Relaxed surfaces of In2RhNi4RuO12 (R3)

Miller indices refer to the conventional cell with roughly a = 5.1 Å, c = 27.5 Å. A slab's termination, or an adsorbate's site, needn't be the most stable one. Unless it was free, the lattice is the bulk crystal's, which may come from another functional.

A (0001) slab (2 In, 4 Ni, 12 O, 1 Rh and 1 Ru atoms, net moment 3 μB), relaxed in RPBE with the first 8 atoms held:
20
Lattice="5.224 0 0 -2.612 4.5241 0 0 0 22.9932" pbc="T T F"
O 3.258 0.08 10.338
O 1.053 1.663 10.338
O 3.526 2.781 10.338
In 0 0 11.171
Ni 2.612 1.508 11.926
O -0.819 1.443 12.811
O 1.772 3.093 12.811
O -0.953 4.512 12.811
Ni 0 0 7.787
O -0.851 1.596 8.172
O 1.656 2.989 8.172
O -0.804 4.464 8.172
Ni 2.612 1.508 9.12
Ru 0 3.016 9.235
Ni 0 3.016 13.855
Rh 0 0 13.999
In 2.612 1.508 15.005
O 0.569 1.58 15.07
O -1.528 3.241 15.07
O 0.959 4.227 15.07

A (0001) slab (2 In, 4 Ni, 12 O, 1 Rh and 1 Ru atoms, net moment 2.8 μB), relaxed in RPBE with the first 10 atoms held:
20
Lattice="5.224 0 0 -2.612 4.5241 0 0 0 22.9932" pbc="T T F"
Ni 0 0 6.537
O -0.851 1.596 6.922
O 1.656 2.989 6.922
O -0.804 4.464 6.922
Ni 2.612 1.508 7.87
Ru 0 3.016 7.985
O 3.258 0.08 9.088
O 1.053 1.663 9.088
O 3.526 2.781 9.088
In 0 0 9.921
Ni 2.612 1.508 10.552
O 1.755 0.04 11.658
O 4.312 1.5 11.658
O 1.769 2.984 11.658
Ni 0 3.016 12.66
Rh 0 0 12.76
In 2.612 1.508 13.502
O 0.562 1.585 13.82
O -1.52 3.245 13.82
O 0.959 4.218 13.82

A (0001) slab (2 In, 4 Ni, 12 O, 1 Rh and 1 Ru atoms, net moment 3 μB), relaxed in RPBE with the first 10 atoms held:
20
Lattice="5.224 0 0 -2.612 4.5241 0 0 0 22.9932" pbc="T T F"
In 2.612 1.508 6.739
O 0.569 1.58 6.673
O -1.528 3.241 6.673
O 0.959 4.227 6.673
Rh 0 0 7.744
Ni 0 3.016 7.888
O -0.819 1.443 8.932
O 1.772 3.093 8.932
O -0.953 4.512 8.932
Ni 2.612 1.508 9.817
In 0 0 10.61
O 3.253 0.067 11.43
O 1.044 1.673 11.43
O 3.539 2.783 11.43
Ru 0 3.016 12.542
Ni 2.612 1.508 12.643
O -0.853 1.594 13.599
O 1.658 2.988 13.599
O -0.805 4.466 13.599
Ni 0 0 13.985

A (0001) slab with O added as an adsorbate (6 In, 12 Ni, 37 O, 3 Rh and 3 Ru atoms, net moment 7.1 μB), relaxed in RPBE with the first 30 atoms held:
61
Lattice="0 9.0483 0 -7.836 4.5241 0 0 0 22.9932" pbc="T T F"
In -2.612 1.508 6.739
O -1.528 3.241 6.673
O -4.265 4.227 6.673
In -5.224 6.032 6.739
In 0 6.032 6.739
O -7.267 6.104 6.673
O -2.043 6.104 6.673
O -4.14 7.766 6.673
O -6.877 8.751 6.673
O -1.653 8.751 6.673
O -4.655 10.629 6.673
O -6.752 12.29 6.673
Rh 0 0 7.744
Rh -2.612 4.524 7.744
Rh -5.224 9.048 7.744
Ni -5.224 3.016 7.888
Ni 0 3.016 7.888
Ni -2.612 7.54 7.888
O -0.819 1.443 8.932
O -3.452 3.093 8.932
O -6.177 4.512 8.932
O -0.953 4.512 8.932
O -3.431 5.967 8.932
O -6.064 7.618 8.932
O -0.84 7.618 8.932
O -3.565 9.036 8.932
O -6.043 10.491 8.932
Ni -2.612 1.508 9.817
Ni -5.224 6.032 9.817
Ni 0 6.032 9.817
In -0.002 0.018 10.604
In -2.613 4.53 10.591
In -5.227 9.031 10.605
O -1.692 2.786 11.392
O -4.583 4.595 11.385
O -1.553 6.177 11.422
O -1.967 9.093 11.447
O -4.194 10.696 11.436
O -6.917 11.841 11.42
O -6.806 6.213 11.492
O -4.321 7.318 11.494
O -7.159 9.115 11.512
Ru -5.237 3.043 12.513
Ru -0.073 3.007 12.549
Ru -2.589 7.514 12.57
Ni -2.607 10.543 12.644
Ni -5.208 6.006 12.658
Ni -0.01 6.035 12.65
O -0.89 1.579 13.597
O -3.581 2.983 13.61
O -0.839 4.447 13.612
O -6.021 4.478 13.576
O -3.455 6.1 13.61
O -0.918 7.479 13.592
O -3.269 8.962 13.714
O -6.2 10.778 13.675
O -6.284 7.28 13.811
Ni -2.628 4.508 14.023
Ni 0 9.046 13.99
Ni -4.916 9.58 14.042
O -5.796 8.182 14.735

A (0001) slab (6 In, 12 Ni, 36 O, 3 Rh and 3 Ru atoms, net moment 9 μB), relaxed in RPBE with the first 30 atoms held:
60
Lattice="0 9.0483 0 -7.836 4.5241 0 0 0 22.9932" pbc="T T F"
In -2.612 1.508 6.739
O -1.528 3.241 6.673
O -4.265 4.227 6.673
In -5.224 6.032 6.739
In 0 6.032 6.739
O -7.267 6.104 6.673
O -2.043 6.104 6.673
O -4.14 7.766 6.673
O -6.877 8.751 6.673
O -1.653 8.751 6.673
O -4.655 10.629 6.673
O -6.752 12.29 6.673
Rh 0 0 7.744
Rh -2.612 4.524 7.744
Rh -5.224 9.048 7.744
Ni -5.224 3.016 7.888
Ni 0 3.016 7.888
Ni -2.612 7.54 7.888
O -0.819 1.443 8.932
O -3.452 3.093 8.932
O -6.177 4.512 8.932
O -0.953 4.512 8.932
O -3.431 5.967 8.932
O -6.064 7.618 8.932
O -0.84 7.618 8.932
O -3.565 9.036 8.932
O -6.043 10.491 8.932
Ni -2.612 1.508 9.817
Ni -5.224 6.032 9.817
Ni 0 6.032 9.817
In 0 0.004 10.61
In -2.608 4.522 10.609
In -5.221 9.052 10.608
O -1.678 2.782 11.428
O -4.58 4.594 11.43
O -6.787 6.2 11.43
O -1.564 6.197 11.434
O -4.291 7.311 11.428
O -7.194 9.12 11.429
O -1.97 9.116 11.43
O -4.176 10.722 11.433
O -6.904 11.835 11.429
Ru -5.223 3.023 12.541
Ru 0 3.02 12.544
Ru -2.611 7.546 12.543
Ni -2.61 1.511 12.648
Ni -5.222 6.038 12.644
Ni -7.835 10.561 12.639
O -0.853 1.595 13.602
O -3.57 2.996 13.6
O -6.024 4.47 13.6
O -0.806 4.473 13.598
O -3.47 6.123 13.602
O -6.181 7.52 13.6
O -0.95 7.514 13.596
O -3.418 8.991 13.603
O -6.086 10.648 13.597
Ni -7.832 4.528 13.986
Ni -2.612 4.53 13.987
Ni -5.228 9.057 13.983

A (0001) slab with O2H added as an adsorbate (1 H, 6 In, 12 Ni, 38 O, 3 Rh and 3 Ru atoms, net moment 8 μB), relaxed in RPBE with the first 30 atoms held:
63
Lattice="0 9.0483 0 -7.836 4.5241 0 0 0 22.9932" pbc="T T F"
Ni 0 0 6.537
Ni -2.612 4.524 6.537
Ni -5.224 9.048 6.537
O -0.851 1.596 6.922
O -3.568 2.989 6.922
O -6.028 4.464 6.922
O -0.804 4.464 6.922
O -3.463 6.12 6.922
O -6.18 7.513 6.922
O -0.956 7.513 6.922
O -3.416 8.988 6.922
O -6.075 10.644 6.922
Ni -2.612 1.508 7.87
Ni -5.224 6.032 7.87
Ni 0 6.032 7.87
Ru -5.224 3.016 7.985
Ru 0 3.016 7.985
Ru -2.612 7.54 7.985
O -1.698 2.781 9.088
O -4.578 4.604 9.088
O -6.783 6.187 9.088
O -1.559 6.187 9.088
O -4.31 7.305 9.088
O -7.19 9.129 9.088
O -1.966 9.129 9.088
O -4.171 10.711 9.088
O -6.922 11.829 9.088
In 0 0 9.921
In -2.612 4.524 9.921
In -5.224 9.048 9.921
Ni -2.611 1.507 10.569
Ni -7.835 10.552 10.554
Ni -5.222 6.03 10.714
O -0.884 1.5 11.644
O -3.469 3.006 11.641
O -6.134 4.509 11.565
O -3.45 5.998 11.57
O -6.08 7.579 11.57
O -3.474 9.062 11.645
O -0.869 4.559 11.668
O -0.833 7.514 11.667
O -6.125 10.528 11.657
Ni -5.231 3.037 12.637
Ni -7.805 7.534 12.642
Ni -2.623 7.514 12.643
Rh -7.797 4.536 12.753
Rh -2.643 4.541 12.757
Rh -5.222 9.008 12.753
In -2.605 10.549 13.532
In -7.834 10.552 13.486
O -1.526 3.248 13.81
O -4.306 4.272 13.774
O -7.204 6.109 13.774
O -2.058 6.114 13.812
O -4.154 7.712 13.778
O -6.876 8.726 13.81
O -1.636 8.738 13.809
O -4.658 10.621 13.804
O -6.725 12.291 13.806
In -5.222 6.037 14.558
O -5.092 6.097 16.633
O -6.092 5.153 17.148
H -5.507 4.529 17.621

A (0001) slab with O2H added as an adsorbate (1 H, 6 In, 12 Ni, 38 O, 3 Rh and 3 Ru atoms, net moment 10 μB), relaxed in RPBE with the first 30 atoms held:
63
Lattice="0 9.0483 0 -7.836 4.5241 0 0 0 22.9932" pbc="T T F"
In -2.612 1.508 6.739
O -1.528 3.241 6.673
O -4.265 4.227 6.673
In -5.224 6.032 6.739
In 0 6.032 6.739
O -7.267 6.104 6.673
O -2.043 6.104 6.673
O -4.14 7.766 6.673
O -6.877 8.751 6.673
O -1.653 8.751 6.673
O -4.655 10.629 6.673
O -6.752 12.29 6.673
Rh 0 0 7.744
Rh -2.612 4.524 7.744
Rh -5.224 9.048 7.744
Ni -5.224 3.016 7.888
Ni 0 3.016 7.888
Ni -2.612 7.54 7.888
O -0.819 1.443 8.932
O -3.452 3.093 8.932
O -6.177 4.512 8.932
O -0.953 4.512 8.932
O -3.431 5.967 8.932
O -6.064 7.618 8.932
O -0.84 7.618 8.932
O -3.565 9.036 8.932
O -6.043 10.491 8.932
Ni -2.612 1.508 9.817
Ni -5.224 6.032 9.817
Ni 0 6.032 9.817
In -2.617 4.519 10.613
In -5.226 9.05 10.608
In -0.001 9.044 10.614
O -1.682 2.779 11.435
O -4.594 4.588 11.429
O -6.794 6.197 11.43
O -1.577 6.195 11.427
O -4.314 7.299 11.419
O -7.188 9.104 11.444
O -1.977 9.113 11.423
O -4.187 10.729 11.425
O -6.921 11.82 11.425
Ru -2.628 7.537 12.535
Ru -5.22 12.046 12.546
Ni -2.61 1.513 12.643
Ni -5.226 6.03 12.633
Ru -7.828 7.54 12.554
Ni -0.003 6.028 12.651
O -3.463 8.996 13.545
O -0.84 1.594 13.607
O -3.562 2.989 13.597
O -6.031 4.477 13.592
O -0.806 4.472 13.601
O -3.478 6.115 13.587
O -6.184 7.48 13.621
O -0.978 7.517 13.594
O -6.074 10.664 13.587
Ni -2.612 4.528 13.995
Ni -0.002 9.032 13.978
Ni -5.2 9.067 14.228
H -6.343 7.226 15.631
O -5.844 9.007 15.959
O -6.037 7.7 16.447

A (0001) slab with O2H added as an adsorbate (1 H, 6 In, 12 Ni, 38 O, 3 Rh and 3 Ru atoms, net moment 10 μB), relaxed in RPBE with the first 30 atoms held:
63
Lattice="0 9.0483 0 -7.836 4.5241 0 0 0 22.9932" pbc="T T F"
In -2.612 1.508 6.739
O -1.528 3.241 6.673
O -4.265 4.227 6.673
In -5.224 6.032 6.739
In 0 6.032 6.739
O -7.267 6.104 6.673
O -2.043 6.104 6.673
O -4.14 7.766 6.673
O -6.877 8.751 6.673
O -1.653 8.751 6.673
O -4.655 10.629 6.673
O -6.752 12.29 6.673
Rh 0 0 7.744
Rh -2.612 4.524 7.744
Rh -5.224 9.048 7.744
Ni -5.224 3.016 7.888
Ni 0 3.016 7.888
Ni -2.612 7.54 7.888
O -0.819 1.443 8.932
O -3.452 3.093 8.932
O -6.177 4.512 8.932
O -0.953 4.512 8.932
O -3.431 5.967 8.932
O -6.064 7.618 8.932
O -0.84 7.618 8.932
O -3.565 9.036 8.932
O -6.043 10.491 8.932
Ni -2.612 1.508 9.817
Ni -5.224 6.032 9.817
Ni 0 6.032 9.817
In -0.003 0.002 10.616
In -2.613 4.523 10.616
In -5.22 9.047 10.609
O -1.675 2.785 11.43
O -4.588 4.583 11.433
O -6.783 6.195 11.425
O -1.566 6.201 11.432
O -4.292 7.306 11.422
O -7.195 9.112 11.424
O -1.976 9.121 11.428
O -4.183 10.724 11.428
O -6.915 11.825 11.428
Ru -7.818 7.554 12.549
Ru -5.224 12.052 12.549
Ni -2.616 1.516 12.641
Ni -5.222 6.034 12.643
Ni -0.003 6.032 12.635
Ru -2.626 7.545 12.552
O -0.847 1.606 13.594
O -3.563 2.988 13.596
O -6.035 4.449 13.601
O -0.8 4.488 13.593
O -3.475 6.113 13.594
O -6.179 7.521 13.569
O -0.962 7.521 13.597
O -3.437 8.981 13.572
O -6.087 10.625 13.573
Ni -0.006 0.009 13.981
Ni -2.608 4.524 13.989
Ni -5.216 9.064 14.228
O -5.395 8.794 16.043
O -4.703 9.818 16.771
H -5.444 10.401 17.039

A (0001) slab (6 In, 12 Ni, 36 O, 3 Rh and 3 Ru atoms, net moment 8.4 μB), relaxed in RPBE with the first 30 atoms held:
60
Lattice="0 9.0483 0 -7.836 4.5241 0 0 0 22.9932" pbc="T T F"
Ni 0 0 6.537
Ni -2.612 4.524 6.537
Ni -5.224 9.048 6.537
O -0.851 1.596 6.922
O -3.568 2.989 6.922
O -6.028 4.464 6.922
O -0.804 4.464 6.922
O -3.463 6.12 6.922
O -6.18 7.513 6.922
O -0.956 7.513 6.922
O -3.416 8.988 6.922
O -6.075 10.644 6.922
Ni -2.612 1.508 7.87
Ni -5.224 6.032 7.87
Ni 0 6.032 7.87
Ru -5.224 3.016 7.985
Ru 0 3.016 7.985
Ru -2.612 7.54 7.985
O -1.698 2.781 9.088
O -4.578 4.604 9.088
O -6.783 6.187 9.088
O -1.559 6.187 9.088
O -4.31 7.305 9.088
O -7.19 9.129 9.088
O -1.966 9.129 9.088
O -4.171 10.711 9.088
O -6.922 11.829 9.088
In 0 0 9.921
In -2.612 4.524 9.921
In -5.224 9.048 9.921
Ni -2.612 1.508 10.551
Ni -5.224 6.032 10.551
Ni 0 6.032 10.551
O -0.913 1.5 11.659
O -3.454 2.984 11.659
O -6.081 4.564 11.658
O -0.857 4.565 11.659
O -3.524 6.024 11.658
O -6.067 7.508 11.658
O -0.842 7.508 11.658
O -3.469 9.089 11.659
O -6.137 10.548 11.659
Ni -5.224 3.016 12.661
Ni 0 3.016 12.661
Ni -2.612 7.54 12.661
Rh 0 0 12.76
Rh -2.612 4.524 12.76
Rh -5.224 9.048 12.76
In -2.612 1.508 13.498
In -5.224 6.032 13.498
In 0 6.032 13.498
O -1.52 3.245 13.82
O -4.266 4.218 13.82
O -7.274 6.109 13.82
O -2.05 6.109 13.821
O -4.132 7.769 13.82
O -6.878 8.742 13.821
O -1.653 8.742 13.821
O -4.663 10.633 13.82
O -6.744 12.294 13.821
